Relaxed crystal structures

BaAgCuSiSe4 (Cc), relaxed in r2SCAN:
{"group": "Cc", "cell": {"a": 6.656, "b": 11.243, "c": 11.073, "beta": 88.89}, "sites": [["Ba", "4a", 0, 0.0024, 0], ["Cu", "4a", 0.9271, 0.2872, 0.1428], ["Ag", "4a", 0.9465, 0.3053, 0.3881], ["Si", "4a", 0.4214, 0.1427, 0.2547], ["Se", "4a", 0.7593, 0.1172, 0.2444], ["Se", "4a", 0.2704, 0.959, 0.2464], ["Se", "4a", 0.2812, 0.2503, 0.1023], ["Se", "4a", 0.3117, 0.2312, 0.4305]]}

Cs3CuSiSe4 (Cm), relaxed in r2SCAN:
{"group": "Im", "cell": {"a": 8.989, "b": 11.513, "c": 6.779, "beta": 65.46}, "sites": [["Si", "2a", 0, 0, 0], ["Cu", "2a", 0.9161, 0, 0.6164], ["Se", "2a", 0.8079, 0, 0.3566], ["Se", "2a", 0.2539, 0, 0.9979], ["Se", "4b", 0.9666, 0.1576, 0.816], ["Cs", "2a", 0.3791, 0, 0.4252], ["Cs", "4b", 0.0708, 0.2736, 0.2676]]}

Cs3CuSiTe4 (Cm), relaxed in r2SCAN:
{"group": "Im", "cell": {"a": 9.522, "b": 12.106, "c": 7.351, "beta": 65.77}, "sites": [["Si", "2a", 0, 0, 0], ["Cu", "2a", 0.9144, 0, 0.6162], ["Te", "2a", 0.8005, 0, 0.3611], ["Te", "2a", 0.2656, 0, -0.0016], ["Te", "4b", 0.9659, 0.163, 0.8066], ["Cs", "2a", 0.3638, 0, 0.4432], ["Cs", "4b", 0.0702, 0.269, 0.2607]]}

Cs2RbCuSiTe4 (Cm), relaxed in r2SCAN:
{"group": "Im", "cell": {"a": 9.222, "b": 12.29, "c": 7.237, "beta": 66.39}, "sites": [["Si", "2a", 0, 0, 0], ["Cu", "2a", 0.9096, 0, 0.6151], ["Te", "2a", 0.7883, 0, 0.3588], ["Te", "2a", 0.2716, 0, 0.0073], ["Te", "4b", 0.9716, 0.1613, 0.8001], ["Rb", "2a", 0.35, 0, 0.4613], ["Cs", "4b", 0.0663, 0.2675, 0.2587]]}

Cs3CuSiTe3Se (Cm), relaxed in r2SCAN:
{"group": "Im", "cell": {"a": 9.225, "b": 11.911, "c": 7.266, "beta": 66.13}, "sites": [["Si", "2a", 0, 0, 0], ["Cu", "2a", 0.9006, 0, 0.6217], ["Te", "2a", 0.7873, 0, 0.3603], ["Se", "2a", 0.2451, 0, -0.0002], ["Te", "4b", 0.9594, 0.166, 0.8075], ["Cs", "2a", 0.3451, 0, 0.437], ["Cs", "4b", 0.047, 0.2727, 0.267]]}

Cs6Cu2Si2Te7Se (Cm), relaxed in r2SCAN:
{"group": "Im", "cell": {"a": 9.246, "b": 11.997, "c": 14.606, "beta": 112.14}, "sites": [["Si", "2a", 0, 0, 0], ["Si", "2a", -0.0157, 0, 0.4949], ["Cu", "2a", 0.8975, 0, 0.2602], ["Cu", "2a", 0.9023, 0, 0.7613], ["Te", "2a", 0.7901, 0, 0.0745], ["Te", "2a", 0.7822, 0, 0.5751], ["Se", "2a", 0.2414, 0, 0.1217], ["Te", "2a", 0.2538, 0, 0.6276], ["Te", "4b", 0.948, 0.165, 0.3807], ["Te", "4b", 0.9619, 0.1643, 0.8839], ["Cs", "2a", 0.343, 0, 0.3894], ["Cs", "2a", 0.3499, 0, 0.9015], ["Cs", "4b", 0.0593, 0.2665, 0.1612], ["Cs", "4b", 0.0445, 0.2738, 0.6566]]}

Cs6Cu2Si2Te7Se (Pm), relaxed in r2SCAN:
{"group": "Pm", "cell": {"a": 7.237, "b": 12.573, "c": 8.277, "beta": 96.42}, "sites": [["Cs", "1a", 0, 0, 0], ["Cs", "1b", 0.127, 0.5, 0.2237], ["Cs", "2c", 0.4238, 0.2377, 0.8479], ["Cs", "2c", 0.6802, 0.2688, 0.3862], ["Cu", "1a", 0.9573, 0, 0.4919], ["Cu", "1b", 0.1387, 0.5, 0.746], ["Si", "1a", 0.3876, 0, 0.3944], ["Si", "1b", 0.7138, 0.5, 0.8595], ["Te", "1a", 0.5239, 0, 0.1309], ["Te", "1a", 0.6558, 0, 0.6209], ["Te", "1b", 0.4466, 0.5, 0.6275], ["Te", "2c", 0.1713, 0.1557, 0.4242], ["Te", "2c", 0.9286, 0.3443, 0.8189], ["Se", "1b", 0.6021, 0.5, 0.1022]]}

Cs6Cu2Si2Te7Se (Pm), relaxed in r2SCAN:
{"group": "Pm", "cell": {"a": 9.568, "b": 12.105, "c": 7.185, "beta": 65.1}, "sites": [["Si", "1a", 0, 0, 0], ["Cu", "1a", 0.9014, 0, 0.6144], ["Te", "1a", 0.7781, 0, 0.3653], ["Se", "1a", 0.2284, 0, 0.0221], ["Te", "2c", 0.9688, 0.1622, 0.7962], ["Cs", "1a", 0.3453, 0, 0.4477], ["Cs", "2c", -0.0252, 0.2769, 0.2902], ["Si", "1b", 0.5378, 0.5, 0.1152], ["Cu", "1b", 0.6177, 0.5, 0.5111], ["Te", "1b", 0.7505, 0.5, 0.7491], ["Te", "1b", 0.2896, 0.5, 0.0774], ["Te", "2c", 0.5582, 0.3369, 0.3223], ["Cs", "1b", 0.1722, 0.5, 0.6535], ["Cs", "2c", 0.5404, 0.2182, 0.833]]}
